Relaxed structures from a DFT study of CH adsorbed on Si-terminated TaSi2(10-12)

They can include metastable forms and reference structures, such as a clean host or a free molecule. Learned potentials proposed many of the starting structures, and made any amorphous part.

A slab (CHSi60Ta27), relaxed in rev-vdW-DF2 with the first 45 atoms held:
89
Lattice="14.3049 0 0 -4.6427 10.6756 0 0 0 22.5" pbc="T T F"
Si 10.787 1.638 6
Si 6.519 2.264 6.038
Si -0.298 5.197 6
Si 9.74 5.822 6.038
Si 2.923 8.755 6
Si -1.344 9.381 6.038
Si 13.721 0.529 6.488
Si 2.636 4.087 6.488
Si 5.857 7.646 6.488
Ta 8.317 0.564 6.88
Si 4.068 1.101 6.86
Ta 11.538 4.123 6.88
Si 7.289 4.66 6.86
Ta 0.454 7.681 6.88
Si 10.509 8.218 6.86
Ta 0.257 3.004 7.31
Ta 3.478 6.563 7.31
Ta 6.698 10.121 7.31
Ta 1.67 0.107 7.74
Ta 4.891 3.665 7.74
Ta 8.112 7.224 7.74
Si 9.069 3.049 7.759
Si -2.015 6.607 7.759
Si 1.205 10.166 7.759
Si 12.182 1.921 8.132
Si 1.098 5.48 8.132
Si 4.319 9.038 8.132
Si 6.761 2.045 8.581
Si 2.493 2.671 8.62
Si 9.981 5.604 8.581
Si 5.714 6.229 8.62
Si -1.103 9.162 8.581
Si 8.935 9.788 8.62
Si 9.695 0.936 9.069
Si -1.389 4.494 9.069
Si 1.831 8.053 9.069
Si 0.042 1.508 9.442
Si 3.263 5.067 9.442
Si 6.483 8.625 9.442
Ta 4.291 0.971 9.461
Ta 7.512 4.53 9.461
Ta 10.733 8.088 9.461
Ta 10.536 3.411 9.891
Ta -0.548 6.97 9.891
Ta 2.672 10.528 9.891
Ta 11.938 0.514 10.293
Si 5.04 3.438 10.311
Ta 0.863 4.069 10.319
Si 8.272 7.004 10.309
Ta 4.089 7.641 10.299
Si -2.816 10.566 10.316
Si 8.176 2.32 10.692
Si 11.397 5.879 10.692
Si 0.32 9.436 10.694
Si 2.715 2.454 11.243
Si 12.765 3.064 11.203
Si 1.698 6.635 11.155
Si 4.911 10.193 11.157
Si 5.926 6.019 11.25
Si 9.124 9.588 11.273
Si 5.641 1.36 11.716
Si 8.86 4.921 11.712
Si -2.227 8.479 11.713
Ta 0.278 1.42 12.036
Ta 3.518 4.974 12.025
Ta 6.719 8.528 12.029
Si 10.338 1.924 12.157
Si -0.727 5.518 12.183
Si 2.539 9.067 12.205
Ta 3.339 0.215 12.387
Ta 6.543 3.784 12.386
Ta 9.764 7.349 12.381
Ta 7.901 0.923 12.838
Ta 11.115 4.479 12.839
Ta 0.045 8.045 12.842
Si 4.356 7.482 12.927
Si 12.17 0.411 12.951
Si 1.204 4.104 12.958
Si 4.162 2.67 13.247
Si 7.363 6.226 13.239
Si -3.718 9.776 13.241
Si 8.864 3.317 13.632
Si 1.983 6.544 13.58
Si -2.225 6.885 13.637
Si 5.058 9.942 13.58
Si 1 10.437 13.632
Si 12.846 2.758 13.706
C 0.414 2.732 13.882
H 0.841 2.403 14.837

A slab (CHSi60Ta27), relaxed in rev-vdW-DF2 with the first 45 atoms held:
89
Lattice="14.3049 0 0 -4.6427 10.6756 0 0 0 22.5" pbc="T T F"
Si 10.787 1.638 6
Si 6.519 2.264 6.038
Si -0.298 5.197 6
Si 9.74 5.822 6.038
Si 2.923 8.755 6
Si -1.344 9.381 6.038
Si 13.721 0.529 6.488
Si 2.636 4.087 6.488
Si 5.857 7.646 6.488
Ta 8.317 0.564 6.88
Si 4.068 1.101 6.86
Ta 11.538 4.123 6.88
Si 7.289 4.66 6.86
Ta 0.454 7.681 6.88
Si 10.509 8.218 6.86
Ta 0.257 3.004 7.31
Ta 3.478 6.563 7.31
Ta 6.698 10.121 7.31
Ta 1.67 0.107 7.74
Ta 4.891 3.665 7.74
Ta 8.112 7.224 7.74
Si 9.069 3.049 7.759
Si -2.015 6.607 7.759
Si 1.205 10.166 7.759
Si 12.182 1.921 8.132
Si 1.098 5.48 8.132
Si 4.319 9.038 8.132
Si 6.761 2.045 8.581
Si 2.493 2.671 8.62
Si 9.981 5.604 8.581
Si 5.714 6.229 8.62
Si -1.103 9.162 8.581
Si 8.935 9.788 8.62
Si 9.695 0.936 9.069
Si -1.389 4.494 9.069
Si 1.831 8.053 9.069
Si 0.042 1.508 9.442
Si 3.263 5.067 9.442
Si 6.483 8.625 9.442
Ta 4.291 0.971 9.461
Ta 7.512 4.53 9.461
Ta 10.733 8.088 9.461
Ta 10.536 3.411 9.891
Ta -0.548 6.97 9.891
Ta 2.672 10.528 9.891
Ta 11.943 0.506 10.284
Si 5.049 3.438 10.314
Ta 0.869 4.07 10.299
Si 8.265 6.998 10.312
Ta 4.089 7.628 10.3
Si -2.814 10.56 10.341
Si 8.177 2.325 10.694
Si 11.401 5.879 10.689
Si 0.324 9.427 10.69
Si 2.737 2.466 11.22
Si 12.787 3.055 11.157
Si 5.924 6.013 11.249
Si 1.693 6.636 11.167
Si 4.916 10.197 11.171
Si 9.157 9.584 11.257
Si 5.651 1.345 11.715
Si 8.871 4.904 11.71
Si -2.218 8.478 11.703
Ta 3.508 4.972 12.024
Ta 6.73 8.524 12.026
Ta 0.308 1.381 12.08
Si 10.408 1.918 12.208
Si -0.681 5.485 12.197
Si 2.536 9.046 12.207
Ta 6.546 3.783 12.385
Ta 9.771 7.316 12.39
Ta 3.297 0.248 12.456
Ta 7.914 0.916 12.836
Ta 11.142 4.467 12.828
Ta 0.049 8.04 12.834
Si 12.202 0.272 12.914
Si 1.096 3.873 12.935
Si 4.344 7.385 12.941
Si 4.193 2.683 13.238
Si 7.361 6.21 13.236
Si -3.851 9.573 13.402
Si 12.817 2.682 13.579
Si 8.875 3.308 13.618
Si 1.696 6.232 13.577
Si -2.195 6.841 13.627
Si 4.903 9.767 13.573
Si 1.006 10.432 13.63
C 1.557 0.517 13.747
H 1.567 0.945 14.754

A slab (CHSi60Ta27), relaxed in rev-vdW-DF2 with the first 45 atoms held:
89
Lattice="14.3049 0 0 -4.6427 10.6756 0 0 0 22.5" pbc="T T F"
Si 10.787 1.638 6
Si 6.519 2.264 6.038
Si -0.298 5.197 6
Si 9.74 5.822 6.038
Si 2.923 8.755 6
Si -1.344 9.381 6.038
Si 13.721 0.529 6.488
Si 2.636 4.087 6.488
Si 5.857 7.646 6.488
Ta 8.317 0.564 6.88
Si 4.068 1.101 6.86
Ta 11.538 4.123 6.88
Si 7.289 4.66 6.86
Ta 0.454 7.681 6.88
Si 10.509 8.218 6.86
Ta 0.257 3.004 7.31
Ta 3.478 6.563 7.31
Ta 6.698 10.121 7.31
Ta 1.67 0.107 7.74
Ta 4.891 3.665 7.74
Ta 8.112 7.224 7.74
Si 9.069 3.049 7.759
Si -2.015 6.607 7.759
Si 1.205 10.166 7.759
Si 12.182 1.921 8.132
Si 1.098 5.48 8.132
Si 4.319 9.038 8.132
Si 6.761 2.045 8.581
Si 2.493 2.671 8.62
Si 9.981 5.604 8.581
Si 5.714 6.229 8.62
Si -1.103 9.162 8.581
Si 8.935 9.788 8.62
Si 9.695 0.936 9.069
Si -1.389 4.494 9.069
Si 1.831 8.053 9.069
Si 0.042 1.508 9.442
Si 3.263 5.067 9.442
Si 6.483 8.625 9.442
Ta 4.291 0.971 9.461
Ta 7.512 4.53 9.461
Ta 10.733 8.088 9.461
Ta 10.536 3.411 9.891
Ta -0.548 6.97 9.891
Ta 2.672 10.528 9.891
Ta 11.948 0.517 10.304
Si 5.039 3.453 10.315
Ta 0.871 4.078 10.324
Si 8.267 6.998 10.312
Ta 4.089 7.638 10.301
Si -2.818 10.558 10.313
Si 8.185 2.325 10.696
Si 11.399 5.882 10.697
Si 0.308 9.441 10.688
Si 12.765 3.081 11.171
Si 1.688 6.617 11.221
Si 9.127 9.562 11.249
Si 4.919 10.205 11.17
Si 2.692 2.452 11.279
Si 5.908 6.01 11.257
Si 5.663 1.335 11.683
Si 8.864 4.922 11.716
Si -2.223 8.478 11.729
Ta 0.266 1.393 12.008
Ta 3.501 4.941 12.032
Ta 6.71 8.518 12.034
Si 10.385 1.928 12.198
Si -0.708 5.517 12.204
Si 2.521 9.087 12.155
Ta 3.324 0.224 12.393
Ta 6.552 3.778 12.389
Ta 9.76 7.346 12.389
Ta 7.909 0.926 12.841
Ta 11.126 4.476 12.838
Ta 0.06 8.049 12.826
Si 12.207 0.279 12.944
Si 4.257 7.452 12.945
Si 0.885 3.786 12.986
Si 4.238 2.641 13.216
Si 7.349 6.218 13.239
Si -3.741 9.782 13.235
Si 12.781 2.655 13.584
Si 8.868 3.324 13.625
Si -2.218 6.883 13.637
Si 4.912 9.801 13.581
Si 1.003 10.437 13.631
Si 1.944 6.47 13.708
C 2.221 4.628 13.938
H 2.546 4.229 14.906

A slab (CHSi60Ta27), relaxed in rev-vdW-DF2 with the first 45 atoms held:
89
Lattice="14.3049 0 0 -4.6427 10.6756 0 0 0 22.5" pbc="T T F"
Si 10.787 1.638 6
Si 6.519 2.264 6.038
Si -0.298 5.197 6
Si 9.74 5.822 6.038
Si 2.923 8.755 6
Si -1.344 9.381 6.038
Si 13.721 0.529 6.488
Si 2.636 4.087 6.488
Si 5.857 7.646 6.488
Ta 8.317 0.564 6.88
Si 4.068 1.101 6.86
Ta 11.538 4.123 6.88
Si 7.289 4.66 6.86
Ta 0.454 7.681 6.88
Si 10.509 8.218 6.86
Ta 0.257 3.004 7.31
Ta 3.478 6.563 7.31
Ta 6.698 10.121 7.31
Ta 1.67 0.107 7.74
Ta 4.891 3.665 7.74
Ta 8.112 7.224 7.74
Si 9.069 3.049 7.759
Si -2.015 6.607 7.759
Si 1.205 10.166 7.759
Si 12.182 1.921 8.132
Si 1.098 5.48 8.132
Si 4.319 9.038 8.132
Si 6.761 2.045 8.581
Si 2.493 2.671 8.62
Si 9.981 5.604 8.581
Si 5.714 6.229 8.62
Si -1.103 9.162 8.581
Si 8.935 9.788 8.62
Si 9.695 0.936 9.069
Si -1.389 4.494 9.069
Si 1.831 8.053 9.069
Si 0.042 1.508 9.442
Si 3.263 5.067 9.442
Si 6.483 8.625 9.442
Ta 4.291 0.971 9.461
Ta 7.512 4.53 9.461
Ta 10.733 8.088 9.461
Ta 10.536 3.411 9.891
Ta -0.548 6.97 9.891
Ta 2.672 10.528 9.891
Ta 11.95 0.515 10.307
Si 5.048 3.438 10.309
Ta 0.862 4.075 10.308
Si 8.283 7.003 10.319
Ta 4.088 7.632 10.303
Si -2.82 10.56 10.309
Si 8.175 2.321 10.694
Si 11.393 5.893 10.734
Si 0.312 9.444 10.692
Si 12.779 3.075 11.189
Si 5.918 6.012 11.236
Si 1.696 6.634 11.161
Si 9.156 9.563 11.231
Si 4.92 10.201 11.176
Si 2.7 2.464 11.26
Si 5.641 1.358 11.714
Si 8.863 4.902 11.678
Si -2.227 8.472 11.726
Ta 0.294 1.405 12.018
Ta 3.513 4.967 12.024
Ta 6.734 8.524 12.022
Si 10.417 1.905 12.217
Si -0.714 5.493 12.173
Si 2.546 9.043 12.201
Ta 3.311 0.234 12.391
Ta 6.542 3.78 12.383
Ta 9.773 7.326 12.489
Ta 7.908 0.905 12.834
Ta 0.07 8.046 12.836
Si 1.105 3.848 12.949
Ta 11.099 4.48 12.876
Si 4.353 7.381 12.945
Si 12.253 0.224 12.954
Si 4.143 2.669 13.245
Si 7.33 6.221 13.228
Si -3.771 9.826 13.257
Si 12.724 2.595 13.6
Si 8.841 3.274 13.598
Si 1.746 6.25 13.563
Si 4.889 9.755 13.578
Si 1.005 10.434 13.615
Si -2.039 6.989 13.786
C 10.674 6.179 14.176
H 10.289 6.197 15.204
